Relaxed point defects in MgB12C2 (Imma)

Each is one defect in a periodic cell, named by the atoms that it adds and removes. Nearby atoms may have rearranged, and its site needn't be the most stable one. Unless it was free, the lattice is the bulk crystal's, which may come from another functional.

One interstitial H atom (B96C16HMg8, charge +1), loosely relaxed in r2SCAN+rVV10:
121
Lattice="-5.5979 0 -7.9126 -5.5979 0 7.9126 0 9.7925 0" pbc="T T T"
B -5.604 8.148 -7.761
B -5.599 6.53 -7.743
B -5.578 0.815 -6.615
B -5.592 3.996 -6.463
H -6.142 1.808 -5.915
B -7.494 5.527 -5.217
B -3.701 5.529 -5.216
B -7.482 9.17 -5.223
B -3.709 9.157 -5.24
Mg -5.601 7.315 -5.036
C -5.635 1.639 -4.888
C -5.592 3.364 -4.919
B -4.256 0.827 -4.405
B -6.964 0.824 -4.314
B -6.948 4.081 -4.34
B -4.246 4.082 -4.34
B -8.412 1.638 -3.782
B -2.812 1.644 -3.809
B -8.4 3.262 -3.777
B -2.8 3.266 -3.783
B -4.27 8.955 -3.556
B -6.943 5.735 -3.532
B -4.256 5.739 -3.533
B -6.942 8.949 -3.535
C -5.602 6.488 -2.926
C -5.601 8.204 -2.931
B -7.504 0.625 -2.669
B -3.729 0.638 -2.704
Mg -5.618 2.514 -2.731
B -7.5 4.275 -2.671
B -3.701 4.278 -2.671
B -8.402 5.818 -2.51
B -2.796 5.82 -2.511
B -8.402 8.867 -2.522
B -2.812 8.877 -2.533
B -5.599 5.823 -1.426
B -5.599 8.876 -1.436
B -6.508 0.629 -1.264
B -4.694 0.631 -1.276
B -0.917 0.624 -1.296
B -10.29 4.269 -1.259
B -6.508 4.28 -1.254
B -4.689 4.279 -1.257
B -0.904 4.267 -1.257
Mg -8.4 2.47 -1.096
Mg -2.802 2.471 -1.098
C -8.399 6.488 -1.017
C -2.799 6.487 -1.017
C -8.399 8.201 -1.02
C -2.805 8.203 -1.031
B -9.738 5.733 -0.403
B -7.058 5.736 -0.403
B -4.141 5.736 -0.404
B -1.459 5.734 -0.403
B -9.737 8.948 -0.428
B -1.47 8.946 -0.429
B -7.058 8.959 -0.41
B -4.139 8.962 -0.414
B -5.597 1.639 -0.166
B -5.599 3.264 -0.156
B -5.599 6.537 0.173
B -5.598 8.16 0.167
B -9.718 0.825 0.373
B -7.055 0.835 0.409
B -4.137 0.835 0.409
B -1.475 0.816 0.375
B -9.735 4.065 0.423
B -7.057 4.065 0.422
B -4.14 4.064 0.422
B -1.458 4.064 0.425
C -8.399 1.589 1.008
C -2.791 1.59 1.024
C -8.399 3.309 1.03
C -2.796 3.311 1.031
Mg -8.366 7.326 1.095
Mg -2.838 7.33 1.094
B -10.287 5.532 1.279
B -6.505 5.526 1.279
B -4.694 5.527 1.278
B -0.909 5.53 1.281
B -10.28 9.135 1.253
B -0.919 9.144 1.26
B -6.504 9.167 1.27
B -4.69 9.168 1.267
B -5.597 0.922 1.436
B -5.599 3.979 1.444
B -8.401 0.921 2.504
B -2.802 0.919 2.528
B -8.396 3.982 2.529
B -2.8 3.979 2.532
B -7.489 5.527 2.695
B -3.707 5.524 2.696
B -7.495 9.166 2.677
B -3.7 9.164 2.683
C -5.6 1.59 2.932
C -5.6 3.31 2.94
Mg -5.599 7.338 2.865
B -6.946 0.839 3.535
B -4.264 0.831 3.543
B -6.938 4.066 3.553
B -4.26 4.062 3.554
B -8.396 6.535 3.797
B -2.802 6.533 3.797
B -8.403 8.157 3.784
B -2.8 8.155 3.789
B -6.937 5.733 4.376
B -4.261 5.731 4.375
B -6.948 8.961 4.358
B -4.261 8.954 4.361
Mg -5.604 2.463 5.035
C -5.599 6.483 4.983
C -5.608 8.202 4.97
B -7.509 0.633 5.209
B -3.714 0.622 5.221
B -7.49 4.27 5.236
B -3.711 4.27 5.237
B -5.599 5.815 6.485
B -5.606 8.869 6.462
B -4.696 0.619 6.615
B -5.594 1.631 7.703
B -5.596 3.258 7.764

One interstitial H atom (B96C16HMg8, charge -1), loosely relaxed in r2SCAN+rVV10:
121
Lattice="-5.5979 0 -7.9126 -5.5979 0 7.9126 0 9.7925 0" pbc="T T T"
B -5.609 6.526 -7.736
B -5.603 8.154 -7.735
B -6.477 9.199 -6.633
B -5.692 1.044 -6.458
H -6.54 1.996 -6.465
B -5.604 3.94 -6.473
B -7.488 5.506 -5.228
B -3.705 5.512 -5.222
B -7.478 9.172 -5.232
B -3.701 9.167 -5.225
Mg -5.541 7.371 -5.078
C -5.563 1.591 -4.874
C -5.58 3.3 -4.936
B -6.939 0.831 -4.351
B -6.935 4.051 -4.357
B -4.248 0.839 -4.32
B -4.252 4.057 -4.343
B -8.403 1.626 -3.788
B -2.781 1.629 -3.769
B -8.4 3.249 -3.783
B -2.791 3.252 -3.775
B -6.937 5.723 -3.548
B -4.252 5.723 -3.54
B -6.938 8.948 -3.55
B -4.246 8.951 -3.54
C -5.597 6.474 -2.937
C -5.597 8.197 -2.937
Mg -5.614 2.44 -2.81
B -7.503 0.613 -2.685
B -3.697 0.613 -2.668
B -1.892 0.613 -2.671
B -7.495 4.26 -2.683
B -3.702 4.262 -2.676
B -8.395 5.808 -2.523
B -2.796 5.809 -2.515
B -8.39 8.852 -2.537
B -2.787 8.861 -2.513
B -5.601 5.804 -1.434
B -5.606 8.862 -1.436
B -10.272 0.625 -1.297
B -6.518 0.615 -1.268
B -4.702 0.612 -1.268
B -0.922 0.61 -1.258
B -10.284 4.274 -1.275
B -6.511 4.259 -1.265
B -4.694 4.259 -1.266
B -0.905 4.267 -1.269
Mg -8.486 2.408 -1.082
Mg -2.783 2.429 -1.102
C -8.397 6.476 -1.023
C -2.804 6.471 -1.017
C -8.392 8.188 -1.039
C -2.804 8.189 -1.014
B -9.743 5.731 -0.406
B -7.059 5.722 -0.41
B -4.143 5.723 -0.408
B -1.457 5.716 -0.412
B -9.736 8.921 -0.413
B -7.067 8.946 -0.413
B -4.148 8.941 -0.41
B -1.458 8.958 -0.426
B -5.618 1.623 -0.167
B -5.606 3.248 -0.163
B -5.603 6.522 0.166
B -5.608 8.145 0.167
B -7.076 0.823 0.416
B -4.172 0.818 0.404
B -1.482 0.843 0.401
B -1.456 4.037 0.413
B -9.744 4.051 0.42
B -7.061 4.052 0.414
B -4.149 4.052 0.412
B -9.774 0.829 0.463
C -8.409 1.586 1.038
C -2.854 1.57 1
C -8.395 3.299 1.029
C -2.816 3.295 1.017
Mg -8.419 7.345 1.087
Mg -2.737 7.359 1.092
B -10.289 5.509 1.275
B -6.508 5.515 1.273
B -4.694 5.516 1.271
B -0.908 5.5 1.276
B -10.222 9.109 1.256
B -6.517 9.153 1.274
B -4.703 9.152 1.269
B -5.612 0.904 1.438
B -5.602 3.969 1.437
B -8.402 0.916 2.539
B -2.802 0.91 2.517
B -8.399 3.97 2.529
B -2.799 3.963 2.523
B -7.491 5.516 2.689
B -3.703 5.513 2.685
B -7.489 9.159 2.699
B -3.7 9.153 2.68
C -5.597 1.576 2.938
C -5.597 3.3 2.94
Mg -5.595 7.344 2.863
B -4.252 0.823 3.54
B -4.256 4.052 3.548
B -6.938 0.826 3.557
B -6.937 4.054 3.552
B -8.397 6.527 3.794
B -2.793 6.521 3.783
B -2.788 8.143 3.778
B -8.393 8.151 3.803
B -6.936 5.724 4.369
B -4.255 5.723 4.364
B -6.93 8.944 4.377
B -4.246 8.94 4.36
C -5.594 6.477 4.976
C -5.588 8.189 4.976
Mg -5.598 2.417 5.077
B -3.701 0.595 5.221
B -7.487 4.265 5.231
B -3.706 4.268 5.23
B -5.596 5.818 6.484
B -5.579 8.845 6.485
B -5.54 1.639 7.638
B -5.582 3.254 7.714
